Relaxed structures from a DFT study of Cu on Mo's site at the stacking fault on (110) in MoSi2 (I4/mmm)

They can include metastable forms and reference structures, such as a clean host or a free molecule. Learned potentials proposed many of the starting structures, and made any amorphous part.

A guest at one site (CuMo43Si88), relaxed in r2SCAN:
132
Lattice="9.035 0 0 4.4965 7.8366 0 -2.2587 0 24.8242" pbc="T T T"
Si 1.114 0.645 1.176
Si 5.633 0.645 1.176
Mo 3.383 1.959 1.179
Mo 7.901 1.959 1.178
Si 5.652 3.273 1.176
Si 10.168 3.273 1.176
Si 3.363 4.564 1.176
Si 7.881 4.564 1.177
Mo 5.631 5.877 1.179
Mo 10.149 5.877 1.18
Si 7.9 7.191 1.176
Si 12.417 7.191 1.177
Mo 0 0 3.445
Si 2.27 1.314 3.436
Si 6.787 1.313 3.439
Si 4.496 2.604 3.436
Si 9.014 2.605 3.439
Mo 2.248 3.919 3.445
Mo 6.766 3.918 3.445
Si 4.516 5.232 3.439
Si 9.034 5.232 3.441
Si 6.746 6.523 3.439
Si 11.263 6.522 3.441
Mo 9.015 7.836 3.445
Si 1.11 0.643 5.698
Si 5.637 0.644 5.697
Mo 3.383 1.959 5.712
Mo 7.9 1.959 5.707
Si 5.657 3.275 5.697
Si 10.164 3.274 5.697
Si 3.363 4.565 5.696
Si 7.879 4.561 5.709
Mo 5.631 5.877 5.707
Mo 10.149 5.877 5.721
Si 7.9 7.19 5.696
Si 12.419 7.193 5.709
Si 2.252 1.307 7.939
Si 4.514 2.611 7.936
Mo 0.007 0.005 7.974
Mo 4.531 0.002 7.979
Si 6.794 1.308 7.971
Si 9.007 2.61 7.971
Mo 2.236 3.917 7.98
Mo 6.76 3.913 7.974
Si 4.51 5.231 7.955
Si 9.025 5.224 7.967
Si 6.752 6.525 7.955
Si 11.273 6.531 7.967
Cu 3.389 1.959 9.981
Si 1.168 0.638 10.249
Si 5.684 0.634 10.223
Mo 7.9 1.959 10.238
Si 1.081 3.284 10.224
Si 5.601 3.281 10.249
Si 3.406 4.558 10.187
Si 7.893 4.575 10.221
Mo 5.632 5.878 10.21
Mo 10.149 5.878 10.229
Si 3.371 7.181 10.221
Si 7.858 7.199 10.188
Si 7.932 0.62 12.441
Si 3.374 0.695 12.398
Si 3.391 3.221 12.402
Si 7.869 3.299 12.44
Si 5.65 4.557 12.445
Si 10.174 4.553 12.441
Mo 3.369 5.852 12.431
Mo 7.892 5.901 12.432
Si 5.612 7.198 12.445
Si 10.122 7.202 12.442
Mo 1.118 1.939 12.451
Mo 5.646 1.98 12.451
Mo 2.251 0.004 14.675
Si 0.002 1.321 14.689
Si 4.526 1.307 14.683
Si 2.238 2.611 14.684
Si 6.763 2.598 14.689
Mo 4.513 3.915 14.675
Mo 9.022 3.927 14.671
Si 2.263 5.224 14.683
Si 6.778 5.236 14.685
Si 4.484 6.519 14.685
Si 8.997 6.531 14.684
Mo 11.274 7.828 14.671
Si -1.147 0.642 16.949
Si 3.37 0.645 16.948
Mo 1.123 1.96 16.941
Mo 5.642 1.958 16.941
Si 3.395 3.274 16.947
Si 7.912 3.276 16.949
Si 1.103 4.564 16.95
Si 5.619 4.564 16.947
Mo 3.371 5.877 16.945
Mo 7.89 5.877 16.945
Si 5.642 7.192 16.946
Si 10.158 7.191 16.95
Mo 2.258 0.001 19.208
Mo 6.776 0 19.209
Si 0.01 1.315 19.21
Si 4.527 1.314 19.21
Si 2.238 2.604 19.21
Si 6.755 2.604 19.21
Mo 4.507 3.918 19.209
Mo 9.024 3.918 19.209
Si 2.258 5.232 19.211
Si 6.776 5.232 19.211
Si 4.486 6.523 19.211
Si 9.003 6.523 19.212
Si -1.144 0.646 21.474
Si 3.373 0.645 21.474
Mo 1.124 1.959 21.473
Mo 5.641 1.959 21.474
Si 3.393 3.273 21.474
Si 7.91 3.273 21.474
Si 1.104 4.564 21.474
Si 5.621 4.564 21.474
Mo 3.372 5.878 21.474
Mo 7.89 5.878 21.474
Si 5.641 7.191 21.474
Si 10.158 7.191 21.474
Mo 2.258 0 23.739
Mo 6.776 0 23.739
Si 0.01 1.314 23.737
Si 4.527 1.314 23.737
Si 2.238 2.605 23.737
Si 6.756 2.605 23.737
Mo 4.507 3.918 23.739
Mo 9.024 3.918 23.738
Si 2.258 5.232 23.737
Si 6.776 5.232 23.738
Si 4.487 6.523 23.737
Si 9.004 6.523 23.738

A guest at one site (CuMo43Si88), relaxed in r2SCAN:
132
Lattice="9.035 0 0 4.4965 7.8366 0 -2.2587 0 24.8242" pbc="T T T"
Si 1.115 0.646 1.159
Si 5.631 0.646 1.169
Mo 3.384 1.96 1.178
Mo 7.899 1.961 1.179
Si 5.652 3.273 1.171
Si 10.169 3.274 1.168
Si 3.363 4.563 1.169
Si 7.88 4.564 1.171
Mo 5.633 5.875 1.179
Mo 10.147 5.877 1.178
Si 7.9 7.191 1.169
Si 12.416 7.191 1.159
Mo 0 0 3.426
Mo 4.517 0 3.445
Si 2.275 1.318 3.417
Si 6.782 1.314 3.426
Si 4.496 2.604 3.44
Si 9.017 2.609 3.425
Mo 2.248 3.918 3.443
Si 4.514 5.228 3.426
Si 9.035 5.233 3.44
Si 6.749 6.523 3.426
Si 11.256 6.519 3.418
Mo 6.766 3.918 3.464
Si 1.123 0.653 5.619
Si 12.408 7.184 5.619
Si 5.637 0.648 5.699
Mo 3.375 1.952 5.714
Mo 7.905 1.956 5.708
Si 5.649 3.27 5.71
Si 10.166 3.272 5.699
Si 3.366 4.565 5.699
Si 7.882 4.566 5.71
Mo 5.626 5.881 5.707
Mo 10.156 5.885 5.714
Si 7.894 7.189 5.698
Cu 0 0 7.676
Mo 4.518 0 7.989
Si 2.286 1.319 7.971
Si 6.807 1.312 7.975
Si 4.494 2.609 7.972
Si 9.005 2.594 7.98
Mo 2.248 3.918 7.971
Mo 6.766 3.918 7.994
Si 4.527 5.242 7.98
Si 9.038 5.228 7.972
Si 6.725 6.525 7.975
Si 11.246 6.518 7.971
Si 1.087 0.65 10.225
Si 5.68 0.644 10.228
Mo 3.364 1.95 10.222
Mo 7.925 1.97 10.24
Si 1.106 3.257 10.231
Si 5.6 3.273 10.225
Si 3.392 4.579 10.231
Si 7.932 4.563 10.225
Mo 5.608 5.867 10.24
Mo 10.168 5.887 10.223
Si 3.41 7.186 10.224
Si 7.852 7.192 10.228
Si 3.4 0.646 12.44
Mo 1.12 1.968 12.446
Mo 5.634 1.959 12.43
Si 3.36 3.272 12.445
Si 7.872 3.273 12.447
Si 5.66 4.564 12.447
Si 10.171 4.565 12.445
Mo 3.376 5.869 12.446
Mo 7.897 5.878 12.43
Si 10.131 7.191 12.44
Si 7.919 0.643 12.45
Si 5.613 7.193 12.451
Mo 2.261 -0.001 14.676
Mo 6.773 0 14.676
Si 0.012 1.311 14.693
Si 4.528 1.312 14.69
Si 2.236 2.608 14.691
Si 6.751 2.606 14.69
Mo 4.508 3.918 14.676
Mo 9.022 3.918 14.677
Si 2.26 5.229 14.691
Si 6.78 5.23 14.691
Si 4.484 6.525 14.693
Si 9.003 6.525 14.689
Mo 1.125 1.959 16.944
Mo 5.642 1.959 16.944
Mo 3.372 5.878 16.944
Mo 7.89 5.878 16.945
Si -1.147 0.644 16.952
Si 3.371 0.644 16.953
Si 3.395 3.274 16.952
Si 7.912 3.274 16.951
Si 1.101 4.562 16.952
Si 5.619 4.562 16.952
Si 5.643 7.193 16.952
Si 10.16 7.192 16.953
Mo 2.259 0 19.209
Mo 6.776 0 19.209
Si 0.011 1.314 19.212
Si 4.529 1.315 19.212
Si 2.238 2.604 19.212
Si 6.755 2.604 19.212
Mo 4.507 3.919 19.208
Mo 9.025 3.918 19.209
Si 2.259 5.233 19.212
Si 6.776 5.233 19.212
Si 4.486 6.522 19.212
Si 9.003 6.522 19.212
Si -1.144 0.645 21.471
Si 3.373 0.645 21.472
Mo 1.124 1.959 21.474
Mo 5.642 1.959 21.473
Si 3.393 3.273 21.473
Si 7.91 3.273 21.472
Si 1.104 4.564 21.472
Si 5.621 4.563 21.472
Mo 3.372 5.878 21.473
Mo 7.889 5.877 21.474
Si 5.641 7.191 21.472
Si 10.158 7.191 21.472
Mo 2.259 0 23.737
Mo 6.776 0 23.736
Si 0.011 1.314 23.731
Si 4.527 1.314 23.732
Si 2.239 2.605 23.732
Si 6.755 2.605 23.732
Mo 4.507 3.918 23.738
Mo 9.024 3.918 23.737
Si 2.259 5.232 23.732
Si 6.775 5.232 23.732
Si 4.487 6.522 23.732
Si 9.003 6.522 23.731

A guest at one site (CuMo43Si88), relaxed in r2SCAN:
132
Lattice="9.035 0 0 4.4965 7.8366 0 -2.2587 0 24.8242" pbc="T T T"
Si 1.113 0.644 1.167
Si 5.635 0.648 1.166
Mo 3.383 1.959 1.174
Mo 7.901 1.959 1.182
Si 5.653 3.274 1.167
Si 10.166 3.27 1.166
Si 3.366 4.565 1.166
Si 7.878 4.562 1.176
Mo 5.631 5.877 1.182
Mo 10.149 5.877 1.203
Si 7.896 7.189 1.166
Si 12.42 7.192 1.176
Mo 4.517 0 3.445
Si 2.276 1.318 3.408
Si 6.778 1.311 3.432
Si 4.49 2.6 3.408
Si 9.022 2.607 3.432
Mo 2.248 3.919 3.445
Si 4.511 5.227 3.434
Si 9.026 5.227 3.441
Si 6.751 6.528 3.433
Si 11.271 6.527 3.441
Mo 0.011 0.007 3.451
Mo 6.755 3.911 3.451
Si 1.08 0.627 5.706
Si 5.622 0.633 5.703
Cu 3.383 1.959 5.672
Mo 7.9 1.959 5.709
Si 5.686 3.292 5.706
Si 10.179 3.285 5.703
Si 3.347 4.564 5.705
Si 7.878 4.563 5.703
Mo 5.631 5.877 5.709
Mo 10.148 5.878 5.71
Si 7.915 7.191 5.705
Si 12.419 7.192 5.702
Mo 0.008 0.006 7.968
Si 2.286 1.32 7.978
Si 6.779 1.309 7.972
Si 4.48 2.599 7.977
Si 9.022 2.61 7.972
Mo 2.25 3.922 7.98
Mo 6.758 3.913 7.968
Si 4.512 5.223 7.973
Si 9.026 5.225 7.965
Si 6.751 6.532 7.973
Si 11.272 6.53 7.965
Mo 9.012 7.834 7.98
Si 1.142 0.648 10.22
Si 5.665 0.648 10.223
Mo 3.383 1.959 10.227
Mo 7.901 1.959 10.211
Si 1.101 3.27 10.223
Si 5.624 3.27 10.22
Si 3.396 4.567 10.223
Si 7.904 4.564 10.215
Mo 5.631 5.878 10.215
Mo 10.149 5.878 10.194
Si 3.358 7.191 10.215
Si 7.866 7.189 10.223
Si 3.404 0.647 12.437
Si 7.919 0.648 12.434
Mo 1.122 1.961 12.426
Mo 5.644 1.957 12.426
Si 3.361 3.271 12.438
Si 7.882 3.271 12.434
Si 5.652 4.565 12.435
Si 10.166 4.57 12.434
Mo 3.369 5.879 12.426
Mo 7.893 5.876 12.425
Si 5.61 7.191 12.435
Si 10.131 7.185 12.435
Mo 2.258 0 14.667
Mo 6.776 0 14.67
Si 0.012 1.312 14.685
Si 4.53 1.311 14.684
Si 2.235 2.606 14.684
Si 6.753 2.606 14.684
Mo 4.506 3.918 14.668
Mo 9.024 3.918 14.67
Si 2.26 5.23 14.685
Si 6.778 5.23 14.685
Si 4.484 6.525 14.684
Si 9.001 6.524 14.685
Si -1.147 0.644 16.947
Si 3.37 0.644 16.947
Mo 1.124 1.959 16.938
Mo 5.642 1.96 16.939
Si 3.395 3.274 16.947
Si 7.913 3.275 16.947
Si 1.101 4.562 16.947
Si 5.619 4.562 16.947
Mo 3.373 5.877 16.939
Mo 7.889 5.878 16.938
Si 5.644 7.193 16.947
Si 10.161 7.193 16.947
Mo 2.259 0 19.206
Mo 6.776 0 19.207
Si 0.011 1.315 19.208
Si 4.528 1.314 19.208
Si 2.237 2.604 19.208
Si 6.755 2.604 19.208
Mo 4.508 3.919 19.207
Mo 9.025 3.918 19.206
Si 2.259 5.233 19.208
Si 6.777 5.233 19.209
Si 4.486 6.522 19.208
Si 9.003 6.522 19.209
Si -1.145 0.645 21.47
Si 3.373 0.645 21.47
Mo 1.124 1.959 21.473
Mo 5.641 1.959 21.474
Si 3.393 3.273 21.47
Si 7.911 3.274 21.47
Si 1.103 4.563 21.47
Si 5.621 4.564 21.471
Mo 3.372 5.877 21.474
Mo 7.89 5.877 21.474
Si 5.642 7.191 21.47
Si 10.158 7.191 21.471
Mo 6.776 0 23.741
Si 0.011 1.314 23.727
Si 4.528 1.313 23.732
Si 2.237 2.604 23.727
Si 6.755 2.605 23.732
Mo 4.507 3.918 23.741
Mo 9.023 3.921 23.74
Si 2.258 5.233 23.732
Si 6.776 5.232 23.735
Si 4.487 6.522 23.732
Si 9.003 6.522 23.735
Mo 6.757 7.834 23.74

A guest at one site (CuMo43Si88), relaxed in r2SCAN:
132
Lattice="9.035 0 0 4.4965 7.8366 0 -2.2587 0 24.8242" pbc="T T T"
Si 1.083 0.627 1.175
Si 5.625 0.633 1.175
Cu 3.383 1.959 1.167
Mo 7.9 1.959 1.176
Si 5.682 3.291 1.175
Si 10.176 3.284 1.175
Si 3.349 4.564 1.175
Si 7.881 4.564 1.175
Mo 5.631 5.877 1.176
Mo 10.149 5.877 1.177
Si 7.913 7.191 1.175
Si 12.416 7.19 1.175
Mo 0.011 0.006 3.433
Si 6.778 1.311 3.446
Si 9.023 2.607 3.446
Mo 2.247 3.921 3.443
Mo 6.755 3.912 3.433
Si 4.511 5.226 3.446
Si 9.026 5.227 3.437
Si 6.752 6.529 3.446
Si 11.271 6.528 3.437
Mo 9.015 7.834 3.443
Si 2.28 1.32 3.456
Si 4.486 2.598 3.456
Si 1.112 0.644 5.707
Si 5.633 0.647 5.71
Mo 3.383 1.959 5.71
Mo 7.9 1.959 5.703
Si 5.654 3.274 5.707
Si 10.169 3.272 5.71
Si 3.364 4.563 5.71
Si 7.875 4.561 5.7
Mo 5.631 5.878 5.703
Mo 10.149 5.878 5.684
Si 7.898 7.192 5.71
Si 12.422 7.194 5.7
Mo 0.001 0 7.971
Si 2.273 1.312 7.972
Si 6.789 1.311 7.968
Si 4.494 2.606 7.971
Si 9.013 2.608 7.968
Mo 2.247 3.921 7.972
Mo 6.766 3.918 7.97
Si 4.519 5.23 7.968
Si 9.037 5.23 7.965
Si 6.744 6.525 7.968
Si 11.261 6.525 7.965
Mo 9.016 7.834 7.972
Si 1.143 0.647 10.218
Si 5.66 0.647 10.217
Mo 3.383 1.959 10.217
Mo 7.9 1.959 10.215
Si 1.106 3.271 10.217
Si 5.623 3.271 10.218
Si 3.391 4.566 10.218
Si 7.909 4.566 10.217
Mo 5.631 5.878 10.216
Mo 10.149 5.877 10.216
Si 3.353 7.189 10.217
Si 7.871 7.189 10.218
Si 3.402 0.647 12.433
Si 7.92 0.648 12.432
Mo 1.124 1.959 12.429
Mo 5.642 1.959 12.43
Si 3.363 3.271 12.433
Si 7.881 3.271 12.433
Si 5.65 4.566 12.433
Si 10.167 4.566 12.433
Mo 3.372 5.877 12.429
Mo 7.889 5.878 12.428
Si 5.612 7.189 12.433
Si 10.129 7.189 12.433
Mo 2.258 0 14.672
Mo 6.775 0 14.672
Si 0.012 1.312 14.682
Si 4.53 1.311 14.682
Si 2.235 2.606 14.682
Si 6.753 2.607 14.682
Mo 4.507 3.918 14.673
Mo 9.024 3.918 14.671
Si 2.26 5.23 14.682
Si 6.778 5.23 14.683
Si 4.484 6.525 14.682
Si 9 6.524 14.683
Si -1.147 0.644 16.944
Si 3.37 0.643 16.944
Mo 1.124 1.959 16.94
Mo 5.642 1.959 16.942
Si 3.395 3.275 16.943
Si 7.913 3.275 16.944
Si 1.1 4.562 16.944
Si 5.619 4.562 16.945
Mo 3.372 5.877 16.942
Mo 7.89 5.877 16.942
Si 5.644 7.193 16.944
Si 10.161 7.193 16.944
Mo 6.777 0 19.211
Si 0.012 1.315 19.201
Si 4.528 1.314 19.206
Si 2.236 2.603 19.201
Si 6.755 2.605 19.206
Mo 4.507 3.918 19.211
Mo 9.023 3.921 19.209
Si 2.258 5.233 19.206
Si 6.777 5.233 19.208
Si 4.486 6.522 19.206
Si 9.003 6.522 19.208
Mo 6.757 7.834 19.209
Si -1.145 0.645 21.466
Si 3.376 0.648 21.464
Mo 1.124 1.959 21.468
Mo 5.641 1.959 21.476
Si 3.393 3.273 21.466
Si 7.907 3.271 21.464
Si 1.107 4.565 21.464
Si 5.619 4.562 21.474
Mo 3.372 5.877 21.476
Mo 7.89 5.877 21.496
Si 5.637 7.19 21.464
Si 10.161 7.193 21.474
Mo 6.787 0.006 23.744
Si 0.019 1.319 23.712
Si 4.518 1.311 23.729
Si 2.229 2.599 23.712
Si 6.765 2.607 23.729
Mo 4.496 3.912 23.744
Mo 9.024 3.919 23.736
Si 2.251 5.226 23.729
Si 6.767 5.227 23.738
Si 4.493 6.529 23.729
Si 9.013 6.528 23.738
Mo 6.756 7.835 23.737

A guest at one site (CuMo43Si88), relaxed in r2SCAN:
132
Lattice="9.035 0 0 4.4965 7.8366 0 -2.2587 0 24.8242" pbc="T T T"
Si 1.123 0.648 1.182
Si 5.622 0.64 1.194
Mo 3.382 1.961 1.176
Mo 7.89 1.953 1.168
Si 5.644 3.267 1.182
Si 10.16 3.268 1.173
Si 3.371 4.569 1.172
Si 7.887 4.57 1.182
Mo 5.642 5.884 1.168
Mo 10.15 5.876 1.176
Si 7.909 7.197 1.195
Si 12.408 7.188 1.182
Mo 0 0 3.437
Mo 4.517 0 3.444
Si 2.267 1.312 3.447
Si 6.787 1.314 3.444
Si 4.5 2.605 3.447
Si 9.011 2.603 3.437
Mo 2.248 3.918 3.417
Mo 6.766 3.918 3.437
Si 4.52 5.234 3.437
Si 9.032 5.231 3.447
Si 6.744 6.522 3.444
Si 11.265 6.525 3.447
Si 1.112 0.645 5.705
Si 5.628 0.643 5.708
Mo 3.381 1.962 5.704
Mo 7.9 1.959 5.703
Si 5.653 3.275 5.705
Si 10.172 3.275 5.701
Si 3.36 4.562 5.702
Si 7.878 4.562 5.705
Mo 5.631 5.878 5.703
Mo 10.15 5.875 5.704
Si 7.904 7.194 5.708
Si 12.42 7.192 5.705
Mo 0 0 7.974
Mo 4.518 0 7.975
Si 2.272 1.312 7.967
Si 6.789 1.312 7.967
Si 4.494 2.607 7.966
Si 9.012 2.607 7.966
Mo 2.249 3.919 7.973
Mo 6.766 3.919 7.974
Si 4.52 5.23 7.966
Si 9.038 5.23 7.967
Si 6.743 6.525 7.967
Si 11.26 6.524 7.966
Si 1.144 0.648 10.216
Si 5.661 0.647 10.216
Mo 3.383 1.959 10.218
Mo 7.901 1.959 10.216
Si 1.106 3.271 10.215
Si 5.622 3.271 10.216
Si 3.391 4.566 10.215
Si 7.909 4.566 10.216
Mo 5.631 5.877 10.216
Mo 10.149 5.877 10.218
Si 3.353 7.189 10.216
Si 7.871 7.189 10.216
Si 3.402 0.647 12.431
Si 7.92 0.648 12.431
Mo 1.124 1.959 12.429
Mo 5.642 1.959 12.431
Si 3.363 3.271 12.431
Si 7.882 3.271 12.432
Si 5.65 4.566 12.431
Si 10.167 4.565 12.432
Mo 3.372 5.877 12.431
Mo 7.89 5.878 12.429
Si 5.612 7.189 12.431
Si 10.129 7.189 12.431
Mo 2.258 0 14.672
Mo 6.776 0 14.674
Si 0.012 1.312 14.681
Si 4.53 1.312 14.68
Si 2.235 2.606 14.68
Si 6.753 2.607 14.681
Mo 4.506 3.918 14.674
Mo 9.024 3.918 14.674
Si 2.26 5.23 14.681
Si 6.778 5.23 14.681
Si 4.483 6.525 14.68
Si 9.001 6.524 14.681
Si -1.147 0.645 16.942
Si 3.369 0.643 16.939
Mo 1.122 1.962 16.943
Mo 5.641 1.959 16.945
Si 3.394 3.275 16.942
Si 7.913 3.275 16.946
Si 1.101 4.562 16.946
Si 5.619 4.562 16.942
Mo 3.373 5.878 16.945
Mo 7.891 5.875 16.943
Si 5.645 7.194 16.939
Si 10.161 7.192 16.942
Mo 2.259 0 19.203
Mo 6.776 0 19.21
Si 0.008 1.312 19.2
Si 4.529 1.315 19.203
Si 2.241 2.605 19.2
Si 6.753 2.603 19.21
Mo 4.507 3.918 19.21
Mo 9.025 3.919 19.23
Si 2.261 5.234 19.21
Si 6.773 5.232 19.2
Si 4.485 6.522 19.203
Si 9.006 6.525 19.2
Si -1.136 0.649 21.465
Si 3.364 0.64 21.452
Mo 1.123 1.961 21.471
Mo 5.63 1.953 21.479
Si 3.385 3.267 21.465
Si 7.901 3.268 21.475
Si 1.112 4.569 21.475
Si 5.628 4.57 21.465
Mo 3.383 5.884 21.479
Mo 7.891 5.876 21.471
Si 5.65 7.197 21.453
Si 10.149 7.188 21.465
Cu 2.259 0 23.736
Mo 6.776 0 23.736
Si 0.017 1.325 23.736
Si 4.558 1.332 23.736
Si 2.225 2.604 23.736
Si 6.757 2.605 23.736
Mo 4.507 3.918 23.736
Mo 9.024 3.918 23.736
Si 2.257 5.231 23.736
Si 6.789 5.232 23.736
Si 4.456 6.505 23.735
Si 8.997 6.511 23.736
